Relaxed structures from a DFT study of N at the coincidence interface of Rh(111) with bcc Ta(110)

They can include metastable forms and reference structures, such as a clean host or a free molecule. Learned potentials proposed many of the starting structures, and made any amorphous part.

A periodic cell (NRh84Ta40), relaxed in r2SCAN with the first 22 atoms held:
125
Lattice="-4.0309 6.9817 0 -6.7181 -6.9817 0 -1.6862 0.5122 24.852" pbc="T T T"
Ta -6.962 -2.056 20.617
Ta -7.423 0.761 20.642
Ta -2.049 0.761 20.642
Ta -5.618 4.926 20.617
Ta -9.33 -3.496 20.652
Ta -9.821 -0.754 20.651
Ta -4.446 -0.754 20.651
Ta -10.343 2.073 20.652
Ta -4.969 2.073 20.652
Ta -7.986 3.486 20.652
Rh -5.959 -2.443 22.842
Rh -4.616 4.539 22.842
Rh -7.479 -4.71 22.873
Rh -8.701 -2.368 22.888
Rh -7.414 -0.171 22.936
Rh -8.74 2.199 22.877
Rh -3.366 2.199 22.877
Rh -6.136 2.272 22.873
Rh -7.358 4.614 22.888
Rh -6.07 6.811 22.936
Rh -10.134 -0.016 22.974
Rh -4.759 -0.016 22.974
Rh -7.073 -6.046 0.287
Rh -8.387 -3.717 0.289
Rh -5.711 -3.691 0.264
Rh -9.749 -1.388 0.291
Rh -7.094 -1.357 0.304
Rh -4.374 -1.388 0.293
Rh -1.719 -1.357 0.305
Rh -5.73 0.936 0.289
Rh -8.432 0.985 0.307
Rh -3.057 0.985 0.307
Rh -7.043 3.264 0.289
Rh -4.367 3.29 0.264
Rh -7.067 -4.473 2.469
Rh -8.418 -2.15 2.472
Rh -5.732 -2.147 2.473
Rh -3.043 -2.149 2.474
Rh -9.767 0.181 2.469
Rh -7.079 0.186 2.474
Rh -4.391 0.18 2.474
Rh -1.706 0.186 2.473
Rh -8.414 2.519 2.472
Rh -5.723 2.509 2.469
Rh -3.041 2.519 2.471
Rh -4.389 4.835 2.474
Rh -5.735 -5.246 4.655
Rh -7.08 -2.921 4.66
Rh -4.39 -2.922 4.661
Rh -8.424 -0.593 4.651
Rh -5.736 -0.592 4.659
Rh -3.045 -0.591 4.658
Rh -7.076 1.735 4.659
Rh -4.389 1.737 4.657
Rh -1.703 1.737 4.658
Rh -5.734 4.061 4.662
Rh -3.047 4.06 4.663
Rh -4.39 6.39 4.654
Rh -7.085 -6.019 6.844
Rh -8.435 -3.692 6.849
Rh -5.744 -3.705 6.84
Rh -9.768 -1.362 6.842
Rh -7.078 -1.366 6.841
Rh -4.391 -1.362 6.838
Rh -8.426 0.962 6.843
Rh -5.737 0.965 6.847
Rh -3.05 0.961 6.848
Rh -7.087 3.287 6.846
Rh -4.397 3.278 6.849
Rh -5.734 5.612 6.844
Rh -7.116 -4.453 9.03
Rh -5.737 -2.16 8.987
Rh -8.434 -2.111 9.024
Rh -3.046 -2.115 9.017
Rh -9.789 0.205 9.03
Rh -7.072 0.18 9.019
Rh -4.405 0.201 9.041
Rh -1.695 0.171 9.023
Rh -8.449 2.507 9.04
Rh -5.764 2.533 9.033
Rh -4.382 4.811 9.017
Rh -3.071 2.507 9.059
Rh -4.377 -2.903 11.152
Rh -5.727 -0.651 11.197
Rh -4.371 6.327 11.202
Rh -7.121 -2.875 11.256
Rh -8.44 -0.482 11.26
Rh -3.046 -0.509 11.307
Rh -7.132 1.706 11.264
Rh -1.759 1.692 11.286
Rh -4.487 1.757 11.342
Rh -2.982 4.04 11.301
Rh -5.752 4.105 11.299
Rh -9.876 1.772 11.371
Ta -5.652 -2.647 13.445
Ta -7.852 -4.17 13.537
Ta -3.009 -1.602 13.535
Ta -8.392 -1.399 13.549
Ta -11.337 0.092 13.529
Ta -6.141 2.675 13.49
Ta -5.956 0.036 13.56
Ta -3.422 1.314 13.572
Ta -8.768 1.502 13.568
Ta -4.05 4.289 13.551
N -7.944 3.447 13.903
Ta -9.307 -3.474 15.93
Ta -6.909 -2.081 15.943
Ta -9.841 -0.658 15.911
Ta -4.459 -0.701 15.939
Ta -2.021 0.69 15.93
Ta -5.502 4.879 15.947
Ta -6.361 -4.868 15.95
Ta -7.384 0.695 15.963
Ta -4.937 2.073 15.98
Ta -7.955 3.496 15.951
Ta -7.813 -4.176 18.289
Ta -5.44 -2.777 18.297
Ta -8.38 -1.379 18.279
Ta -2.994 -1.406 18.282
Ta -11.31 0.005 18.284
Ta -5.932 -0.001 18.31
Ta -8.896 1.422 18.291
Ta -3.503 1.399 18.291
Ta -6.446 2.782 18.318
Ta -4.071 4.19 18.275

A periodic cell (NRh84Ta40), relaxed in r2SCAN with the first 22 atoms held:
125
Lattice="-4.0309 6.9817 0 -6.7181 -6.9817 0 -1.6862 0.5122 24.852" pbc="T T T"
Ta -6.962 -2.056 20.617
Ta -7.423 0.761 20.642
Ta -2.049 0.761 20.642
Ta -5.618 4.926 20.617
Ta -9.33 -3.496 20.652
Ta -9.821 -0.754 20.651
Ta -4.446 -0.754 20.651
Ta -10.343 2.073 20.652
Ta -4.969 2.073 20.652
Ta -7.986 3.486 20.652
Rh -5.959 -2.443 22.842
Rh -4.616 4.539 22.842
Rh -7.479 -4.71 22.873
Rh -8.701 -2.368 22.888
Rh -7.414 -0.171 22.936
Rh -8.74 2.199 22.877
Rh -3.366 2.199 22.877
Rh -6.136 2.272 22.873
Rh -7.358 4.614 22.888
Rh -6.07 6.811 22.936
Rh -10.134 -0.016 22.974
Rh -4.759 -0.016 22.974
Rh -7.053 -6.051 0.288
Rh -8.367 -3.723 0.286
Rh -5.691 -3.696 0.262
Rh -9.731 -1.394 0.291
Rh -7.075 -1.361 0.305
Rh -4.356 -1.394 0.29
Rh -1.7 -1.362 0.306
Rh -5.709 0.931 0.287
Rh -8.411 0.98 0.309
Rh -3.037 0.979 0.309
Rh -7.023 3.259 0.288
Rh -4.347 3.285 0.261
Rh -7.034 -4.483 2.466
Rh -8.384 -2.159 2.471
Rh -5.7 -2.157 2.474
Rh -3.012 -2.159 2.474
Rh -9.732 0.17 2.473
Rh -7.046 0.176 2.476
Rh -4.358 0.169 2.473
Rh -1.673 0.175 2.473
Rh -8.381 2.51 2.471
Rh -5.69 2.498 2.467
Rh -3.008 2.507 2.469
Rh -4.356 4.826 2.469
Rh -5.689 -5.26 4.653
Rh -7.035 -2.937 4.658
Rh -4.344 -2.934 4.662
Rh -8.375 -0.609 4.659
Rh -5.688 -0.606 4.659
Rh -3 -0.606 4.661
Rh -7.03 1.725 4.657
Rh -4.344 1.724 4.657
Rh -1.659 1.723 4.656
Rh -5.688 4.049 4.656
Rh -3.004 4.045 4.651
Rh -4.346 6.373 4.659
Rh -7.026 -6.035 6.839
Rh -8.377 -3.713 6.844
Rh -5.683 -3.721 6.841
Rh -9.709 -1.382 6.842
Rh -7.017 -1.39 6.842
Rh -8.361 0.941 6.836
Rh -5.677 0.947 6.844
Rh -2.993 0.944 6.849
Rh -7.033 3.273 6.849
Rh -4.339 3.265 6.841
Rh -5.682 5.596 6.843
Rh -4.336 -1.381 6.851
Rh -7.048 -4.47 9.016
Rh -8.366 -2.152 9.022
Rh -5.658 -2.192 9.017
Rh -2.988 -2.139 9.044
Rh -6.98 0.143 9.011
Rh -1.617 0.146 9.018
Rh -9.708 0.156 9.008
Rh -4.332 0.182 9.043
Rh -8.359 2.494 9.029
Rh -5.691 2.52 9.019
Rh -4.323 4.801 9.007
Rh -3.009 2.49 9.056
Rh -9.735 1.698 11.138
Rh -5.605 -0.699 11.228
Rh -8.326 -0.547 11.21
Rh -9.623 -2.965 11.321
Rh -7.011 -2.924 11.286
Rh -2.957 -0.52 11.255
Rh -7.029 1.666 11.258
Rh -1.653 1.687 11.267
Rh -4.42 1.752 11.326
Rh -5.676 4.083 11.291
Rh -4.274 6.297 11.283
Rh -4.257 -2.988 11.374
Ta -8.162 -4.013 13.501
Ta -5.541 -2.876 13.544
Ta -3.026 -1.465 13.538
Ta -5.962 0.028 13.543
Ta -11.347 0.237 13.535
Ta -8.649 1.309 13.456
Ta -6.432 2.822 13.536
Ta -4.16 4.294 13.539
Ta -8.419 -1.37 13.566
Ta -3.537 1.319 13.581
N -6.379 -4.837 13.906
Ta -9.877 -0.666 15.945
Ta -4.493 -0.708 15.916
Ta -7.419 0.709 15.945
Ta -5.018 2.104 15.95
Ta -7.959 3.505 15.933
Ta -5.58 4.916 15.92
Ta -6.367 -4.86 15.958
Ta -9.392 -3.44 15.967
Ta -6.941 -2.068 15.953
Ta -2.106 0.728 15.961
Ta -7.851 -4.169 18.317
Ta -5.439 -2.793 18.271
Ta -8.394 -1.379 18.296
Ta -3.017 -1.384 18.272
Ta -11.333 0.028 18.297
Ta -5.949 -0.003 18.294
Ta -8.895 1.407 18.313
Ta -3.548 1.421 18.296
Ta -6.486 2.785 18.289
Ta -4.114 4.213 18.272

A periodic cell (NRh84Ta40), relaxed in r2SCAN with the first 22 atoms held:
125
Lattice="-4.0309 6.9817 0 -6.7181 -6.9817 0 -1.6862 0.5122 24.852" pbc="T T T"
Ta -6.962 -2.056 20.617
Ta -7.423 0.761 20.642
Ta -2.049 0.761 20.642
Ta -5.618 4.926 20.617
Ta -9.33 -3.496 20.652
Ta -9.821 -0.754 20.651
Ta -4.446 -0.754 20.651
Ta -10.343 2.073 20.652
Ta -4.969 2.073 20.652
Ta -7.986 3.486 20.652
Rh -5.959 -2.443 22.842
Rh -4.616 4.539 22.842
Rh -7.479 -4.71 22.873
Rh -8.701 -2.368 22.888
Rh -7.414 -0.171 22.936
Rh -8.74 2.199 22.877
Rh -3.366 2.199 22.877
Rh -6.136 2.272 22.873
Rh -7.358 4.614 22.888
Rh -6.07 6.811 22.936
Rh -10.134 -0.016 22.974
Rh -4.759 -0.016 22.974
Rh -7.096 -6.052 0.286
Rh -8.41 -3.724 0.283
Rh -5.733 -3.698 0.264
Rh -9.769 -1.393 0.29
Rh -7.113 -1.363 0.305
Rh -4.395 -1.394 0.293
Rh -1.739 -1.364 0.303
Rh -5.753 0.931 0.289
Rh -8.454 0.98 0.309
Rh -3.081 0.979 0.307
Rh -7.065 3.258 0.289
Rh -4.389 3.284 0.262
Rh -7.105 -4.483 2.463
Rh -8.455 -2.159 2.469
Rh -5.767 -2.155 2.474
Rh -3.08 -2.158 2.475
Rh -9.803 0.169 2.47
Rh -7.115 0.175 2.476
Rh -4.427 0.17 2.474
Rh -1.743 0.173 2.471
Rh -8.451 2.51 2.472
Rh -5.76 2.499 2.468
Rh -3.079 2.508 2.466
Rh -4.427 4.824 2.47
Rh -5.788 -5.26 4.648
Rh -1.755 1.722 4.648
Rh -7.133 -2.938 4.652
Rh -4.442 -2.935 4.664
Rh -8.474 -0.608 4.655
Rh -5.784 -0.606 4.661
Rh -3.096 -0.605 4.666
Rh -7.126 1.724 4.658
Rh -4.44 1.726 4.655
Rh -5.784 4.048 4.66
Rh -3.098 4.045 4.653
Rh -4.445 6.374 4.656
Rh -7.16 -6.037 6.831
Rh -8.503 -3.711 6.838
Rh -5.804 -3.718 6.838
Rh -9.835 -1.387 6.837
Rh -7.14 -1.391 6.833
Rh -8.498 0.944 6.827
Rh -5.804 0.947 6.838
Rh -3.119 0.942 6.85
Rh -7.15 3.277 6.848
Rh -4.451 -1.38 6.851
Rh -4.464 3.261 6.854
Rh -5.799 5.593 6.856
Rh -7.194 -4.467 9.002
Rh -8.499 -2.16 9.011
Rh -5.788 -2.19 9.007
Rh -9.895 0.178 8.997
Rh -7.17 0.161 8.983
Rh -4.499 0.184 9.034
Rh -1.795 0.151 9.039
Rh -8.53 2.492 9.028
Rh -5.834 2.511 9.03
Rh -4.453 4.785 9.029
Rh -3.118 -2.144 9.061
Rh -3.146 2.485 9.065
Rh -8.567 -0.556 11.147
Rh -5.885 -0.673 11.155
Rh -9.978 1.726 11.235
Rh -7.222 1.693 11.17
Rh -4.504 6.293 11.226
Rh -4.406 -2.987 11.312
Rh -7.158 -2.886 11.289
Rh -3.207 -0.533 11.307
Rh -1.828 1.66 11.301
Rh -3.033 4.009 11.347
Rh -4.579 1.737 11.367
Rh -5.815 4.064 11.367
Ta -7.764 -4.064 13.518
Ta -8.179 -1.227 13.501
Ta -5.474 -0.016 13.488
Ta -11.266 0.118 13.549
Ta -8.999 1.589 13.492
Ta -6.393 2.668 13.527
Ta -5.385 -2.696 13.572
Ta -2.818 -1.468 13.566
Ta -3.298 1.493 13.577
Ta -4.046 4.293 13.562
N -7.276 0.676 13.91
Ta -9.252 -3.417 15.921
Ta -6.813 -2.056 15.948
Ta -9.799 -0.64 15.923
Ta -1.968 0.742 15.947
Ta -7.901 3.521 15.944
Ta -5.464 4.908 15.946
Ta -6.301 -4.824 15.958
Ta -4.344 -0.694 15.977
Ta -7.341 0.745 15.959
Ta -4.885 2.12 15.961
Ta -7.792 -4.157 18.285
Ta -5.39 -2.77 18.284
Ta -8.345 -1.352 18.274
Ta -2.951 -1.383 18.29
Ta -11.283 0.036 18.299
Ta -5.891 0.008 18.327
Ta -8.882 1.436 18.313
Ta -3.486 1.414 18.298
Ta -6.435 2.794 18.292
Ta -4.048 4.216 18.264

A periodic cell (NRh84Ta40), relaxed in r2SCAN with the first 22 atoms held:
125
Lattice="-4.0309 6.9817 0 -6.7181 -6.9817 0 -1.6862 0.5122 24.852" pbc="T T T"
Ta -6.962 -2.056 20.617
Ta -7.423 0.761 20.642
Ta -2.049 0.761 20.642
Ta -5.618 4.926 20.617
Ta -9.33 -3.496 20.652
Ta -9.821 -0.754 20.651
Ta -4.446 -0.754 20.651
Ta -10.343 2.073 20.652
Ta -4.969 2.073 20.652
Ta -7.986 3.486 20.652
Rh -5.959 -2.443 22.842
Rh -4.616 4.539 22.842
Rh -7.479 -4.71 22.873
Rh -8.701 -2.368 22.888
Rh -7.414 -0.171 22.936
Rh -8.74 2.199 22.877
Rh -3.366 2.199 22.877
Rh -6.136 2.272 22.873
Rh -7.358 4.614 22.888
Rh -6.07 6.811 22.936
Rh -10.134 -0.016 22.974
Rh -4.759 -0.016 22.974
Rh -7.077 -6.036 0.289
Rh -8.39 -3.707 0.287
Rh -5.713 -3.682 0.263
Rh -9.752 -1.377 0.294
Rh -4.378 -1.378 0.292
Rh -7.096 -1.348 0.305
Rh -1.721 -1.347 0.306
Rh -5.733 0.944 0.284
Rh -8.435 0.995 0.303
Rh -3.061 0.994 0.306
Rh -7.045 3.275 0.286
Rh -4.37 3.3 0.261
Rh -7.073 -4.455 2.468
Rh -8.424 -2.134 2.475
Rh -5.738 -2.131 2.476
Rh -3.049 -2.133 2.475
Rh -9.77 0.197 2.472
Rh -7.084 0.201 2.468
Rh -4.397 0.195 2.47
Rh -1.711 0.202 2.474
Rh -8.42 2.538 2.466
Rh -5.73 2.526 2.463
Rh -3.046 2.535 2.468
Rh -4.393 4.85 2.474
Rh -7.08 1.761 4.644
Rh -4.4 1.758 4.645
Rh -5.74 -5.22 4.65
Rh -7.087 -2.901 4.665
Rh -4.398 -2.901 4.666
Rh -8.426 -0.569 4.656
Rh -5.744 -0.571 4.655
Rh -3.056 -0.569 4.657
Rh -1.711 1.761 4.656
Rh -5.741 4.082 4.662
Rh -3.053 4.082 4.666
Rh -4.397 6.413 4.655
Rh -7.088 -5.981 6.832
Rh -9.767 -1.333 6.842
Rh -7.084 -1.34 6.847
Rh -4.402 -1.337 6.843
Rh -8.422 0.999 6.825
Rh -5.749 0.992 6.84
Rh -3.066 0.996 6.837
Rh -4.407 3.302 6.844
Rh -5.742 5.639 6.83
Rh -8.441 -3.664 6.858
Rh -5.749 -3.675 6.854
Rh -7.096 3.315 6.852
Rh -7.12 -4.419 9.045
Rh -8.434 -2.089 9.045
Rh -5.736 -2.135 9.018
Rh -3.065 -2.091 9.019
Rh -9.786 0.244 8.993
Rh -7.088 0.217 9.02
Rh -4.438 0.248 9.021
Rh -1.729 0.225 8.966
Rh -4.381 4.844 8.983
Rh -8.458 2.545 9.067
Rh -3.085 2.546 9.069
Rh -5.78 2.577 9.05
Rh -4.4 6.456 11.047
Rh -5.754 -0.62 11.199
Rh -3.134 -0.455 11.185
Rh -9.689 -2.915 11.326
Rh -4.361 -2.902 11.303
Rh -7.105 -2.841 11.312
Rh -8.47 -0.475 11.254
Rh -7.151 1.725 11.305
Rh -1.78 1.717 11.322
Rh -5.759 4.103 11.283
Rh -9.888 1.792 11.387
Rh -4.516 1.788 11.398
N -5.208 5.51 12.64
Ta -5.469 -2.778 13.548
Ta -7.826 -4.13 13.557
Ta -2.992 -1.47 13.575
Ta -8.322 -1.428 13.557
Ta -5.915 0.045 13.563
Ta -11.227 0.179 13.563
Ta -3.427 1.328 13.59
Ta -8.762 1.397 13.589
Ta -6.423 2.757 13.581
Ta -4.051 4.18 13.636
Ta -6.32 -4.898 15.939
Ta -6.88 -2.103 15.934
Ta -9.83 -0.706 15.919
Ta -4.467 -0.707 15.945
Ta -7.395 0.689 15.948
Ta -2.02 0.678 15.938
Ta -7.965 3.487 15.924
Ta -9.285 -3.503 15.975
Ta -4.97 2.077 15.965
Ta -5.542 4.861 15.995
Ta -7.809 -4.198 18.29
Ta -5.424 -2.798 18.262
Ta -8.371 -1.398 18.277
Ta -3.003 -1.402 18.288
Ta -11.31 -0.005 18.291
Ta -5.937 -0.009 18.297
Ta -8.895 1.396 18.283
Ta -3.52 1.395 18.292
Ta -6.47 2.779 18.293
Ta -4.075 4.184 18.283

A slab (NRh84Ta40), relaxed in r2SCAN with the first 22 atoms held:
125
Lattice="-4.0309 6.9817 0 -6.7181 -6.9817 0 0 0 35.43" pbc="T T F"
Ta -6.312 -4.909 13.519
Ta -3.955 -3.496 13.519
Ta -6.962 -2.056 13.484
Ta -9.821 -0.754 13.518
Ta -4.446 -0.754 13.518
Ta -7.423 0.761 13.509
Ta -2.049 0.761 13.509
Ta -4.969 2.073 13.519
Ta -2.612 3.486 13.519
Ta -5.618 4.926 13.484
Rh -4.709 -4.783 15.744
Rh -7.479 -4.71 15.74
Rh -5.959 -2.443 15.709
Rh -3.366 2.199 15.744
Rh -6.136 2.272 15.74
Rh -4.616 4.539 15.709
Rh -8.701 -2.368 15.755
Rh -3.327 -2.368 15.755
Rh -7.414 -0.171 15.803
Rh -2.039 -0.171 15.803
Rh -10.134 -0.016 15.841
Rh -4.759 -0.016 15.841
N -4.715 2.752 5.46
Ta -3.557 1.443 6.423
Ta -6.474 2.778 6.42
Ta -4.014 4.392 6.364
Ta -7.813 -4.101 6.516
Ta -5.371 -2.818 6.503
Ta -2.973 -1.401 6.508
Ta -8.278 -1.324 6.476
Ta -5.943 -0.058 6.524
Ta -0.64 0.153 6.465
Ta -8.943 1.392 6.479
Ta -2.615 3.515 8.749
Ta -6.357 -4.879 8.806
Ta -3.936 -3.489 8.798
Ta -6.881 -2.095 8.799
Ta -9.856 -0.679 8.751
Ta -4.467 -0.702 8.796
Ta -7.431 0.699 8.787
Ta -2.061 0.717 8.795
Ta -5.015 2.101 8.814
Ta -5.541 4.896 8.761
Ta -7.831 -4.187 11.137
Ta -5.43 -2.793 11.14
Ta -8.385 -1.392 11.136
Ta -2.999 -1.394 11.136
Ta -0.574 0.006 11.148
Ta -8.905 1.406 11.15
Ta -3.532 1.403 11.146
Ta -6.477 2.783 11.139
Ta -4.088 4.197 11.11
Ta -5.948 -0.008 11.164
Rh -6.08 -5.49 18.037
Rh -7.389 -3.182 17.991
Rh -4.692 -3.209 18.016
Rh -6.055 -0.878 18.02
Rh -8.773 -0.848 18.034
Rh -3.398 -0.849 18.035
Rh -7.41 1.446 18.017
Rh -2.036 1.445 18.016
Rh -4.736 1.492 18.037
Rh -6.046 3.799 17.99
Rh -3.348 3.773 18.015
Rh -4.712 6.103 18.02
Rh -6.057 -3.958 20.205
Rh -7.407 -1.641 20.207
Rh -4.719 -1.642 20.207
Rh -2.032 -1.642 20.207
Rh -8.753 0.69 20.209
Rh -6.066 0.687 20.209
Rh -3.378 0.69 20.209
Rh -0.691 0.687 20.208
Rh -7.398 3.017 20.203
Rh -4.713 3.023 20.204
Rh -2.024 3.017 20.203
Rh -3.375 5.339 20.208
Rh -7.404 -4.741 22.395
Rh -4.715 -4.743 22.399
Rh -8.748 -2.417 22.401
Rh -6.06 -2.417 22.398
Rh -3.373 -2.417 22.401
Rh -10.091 -0.088 22.399
Rh -7.403 -0.089 22.399
Rh -4.717 -0.088 22.398
Rh -2.029 -0.089 22.399
Rh -6.06 2.241 22.395
Rh -3.371 2.239 22.399
Rh -4.717 4.565 22.398
Rh -6.061 -5.519 24.604
Rh -7.405 -3.192 24.605
Rh -4.718 -3.191 24.606
Rh -8.749 -0.865 24.605
Rh -6.062 -0.864 24.606
Rh -3.374 -0.865 24.605
Rh -7.405 1.462 24.603
Rh -4.717 1.463 24.604
Rh -2.031 1.462 24.603
Rh -6.061 3.79 24.605
Rh -3.374 3.791 24.606
Rh -4.718 6.118 24.605
Rh -6.064 -3.97 26.783
Rh -7.408 -1.643 26.784
Rh -4.721 -1.642 26.784
Rh -2.033 -1.643 26.784
Rh -8.751 0.684 26.784
Rh -6.064 0.685 26.783
Rh -3.376 0.684 26.784
Rh -0.689 0.685 26.783
Rh -7.408 3.012 26.785
Rh -4.72 3.012 26.783
Rh -2.034 3.012 26.785
Rh -3.377 5.34 26.784
Rh -7.405 -4.743 28.936
Rh -4.717 -4.743 28.936
Rh -8.748 -2.416 28.936
Rh -6.061 -2.415 28.936
Rh -3.373 -2.416 28.936
Rh -10.091 -0.088 28.936
Rh -7.405 -0.089 28.936
Rh -4.717 -0.088 28.936
Rh -2.03 -0.089 28.936
Rh -6.061 2.238 28.936
Rh -3.374 2.239 28.936
Rh -4.717 4.566 28.936

A slab (NRh84Ta40), relaxed in r2SCAN with the first 22 atoms held:
125
Lattice="-4.0309 6.9817 0 -6.7181 -6.9817 0 0 0 35.43" pbc="T T F"
Ta -6.312 -4.909 13.519
Ta -3.955 -3.496 13.519
Ta -6.962 -2.056 13.484
Ta -9.821 -0.754 13.518
Ta -4.446 -0.754 13.518
Ta -7.423 0.761 13.509
Ta -2.049 0.761 13.509
Ta -4.969 2.073 13.519
Ta -2.612 3.486 13.519
Ta -5.618 4.926 13.484
Rh -4.709 -4.783 15.744
Rh -7.479 -4.71 15.74
Rh -5.959 -2.443 15.709
Rh -3.366 2.199 15.744
Rh -6.136 2.272 15.74
Rh -4.616 4.539 15.709
Rh -8.701 -2.368 15.755
Rh -3.327 -2.368 15.755
Rh -7.414 -0.171 15.803
Rh -2.039 -0.171 15.803
Rh -10.134 -0.016 15.841
Rh -4.759 -0.016 15.841
N -3.943 -3.493 6.231
Ta -5.746 -2.652 6.442
Ta -0.582 -0.003 6.417
Ta -6.17 2.648 6.444
Ta -7.911 -4.236 6.485
Ta -3.019 -1.508 6.528
Ta -8.442 -1.352 6.457
Ta -5.958 -0.001 6.467
Ta -3.472 1.347 6.459
Ta -8.896 1.504 6.53
Ta -4.001 4.229 6.483
Ta -3.942 -3.493 8.721
Ta -6.38 -4.86 8.786
Ta -6.969 -2.058 8.845
Ta -9.868 -0.667 8.768
Ta -4.485 -0.719 8.785
Ta -7.426 0.717 8.787
Ta -2.042 0.663 8.77
Ta -4.943 2.054 8.847
Ta -2.598 3.489 8.818
Ta -5.534 4.856 8.783
Ta -7.817 -4.19 11.148
Ta -5.424 -2.792 11.129
Ta -8.392 -1.384 11.144
Ta -3.01 -1.415 11.125
Ta -8.905 1.42 11.13
Ta -3.523 1.39 11.149
Ta -6.486 2.79 11.139
Ta -4.093 4.19 11.136
Ta -5.949 -0.003 11.162
Ta -0.575 -0.003 11.154
Rh -6.077 -5.486 18.035
Rh -7.387 -3.178 17.99
Rh -4.689 -3.204 18.016
Rh -6.053 -0.873 18.019
Rh -8.77 -0.843 18.034
Rh -3.395 -0.843 18.034
Rh -2.033 1.45 18.016
Rh -7.407 1.45 18.016
Rh -4.733 1.497 18.036
Rh -6.043 3.804 17.99
Rh -3.345 3.777 18.016
Rh -4.709 6.108 18.02
Rh -6.053 -3.951 20.204
Rh -7.403 -1.633 20.207
Rh -4.714 -1.634 20.207
Rh -2.028 -1.633 20.207
Rh -8.749 0.699 20.208
Rh -6.062 0.695 20.208
Rh -3.374 0.699 20.208
Rh -0.687 0.695 20.208
Rh -7.394 3.025 20.202
Rh -4.71 3.031 20.204
Rh -2.019 3.025 20.202
Rh -3.371 5.347 20.207
Rh -7.398 -4.73 22.393
Rh -4.709 -4.732 22.398
Rh -8.742 -2.406 22.4
Rh -6.054 -2.406 22.397
Rh -3.368 -2.406 22.4
Rh -10.085 -0.077 22.398
Rh -7.398 -0.078 22.398
Rh -4.711 -0.077 22.397
Rh -2.023 -0.077 22.398
Rh -6.055 2.252 22.393
Rh -3.365 2.25 22.398
Rh -4.711 4.576 22.397
Rh -6.054 -5.505 24.602
Rh -7.398 -3.178 24.604
Rh -4.711 -3.177 24.604
Rh -8.742 -0.851 24.604
Rh -6.055 -0.85 24.604
Rh -3.367 -0.851 24.604
Rh -7.398 1.476 24.602
Rh -4.71 1.477 24.602
Rh -2.024 1.476 24.602
Rh -6.054 3.803 24.604
Rh -3.367 3.804 24.604
Rh -4.711 6.131 24.604
Rh -6.056 -3.955 26.782
Rh -7.4 -1.628 26.783
Rh -4.713 -1.627 26.782
Rh -2.025 -1.628 26.783
Rh -8.743 0.7 26.782
Rh -6.056 0.701 26.781
Rh -3.369 0.7 26.782
Rh -0.681 0.701 26.781
Rh -7.4 3.027 26.783
Rh -4.712 3.027 26.782
Rh -2.026 3.027 26.783
Rh -3.369 5.355 26.782
Rh -7.397 -4.728 28.934
Rh -4.709 -4.727 28.935
Rh -8.74 -2.4 28.935
Rh -6.053 -2.4 28.934
Rh -3.365 -2.4 28.935
Rh -10.083 -0.073 28.934
Rh -7.397 -0.073 28.934
Rh -4.709 -0.073 28.934
Rh -2.022 -0.073 28.934
Rh -6.053 2.254 28.934
Rh -3.366 2.255 28.935
Rh -4.709 4.582 28.934
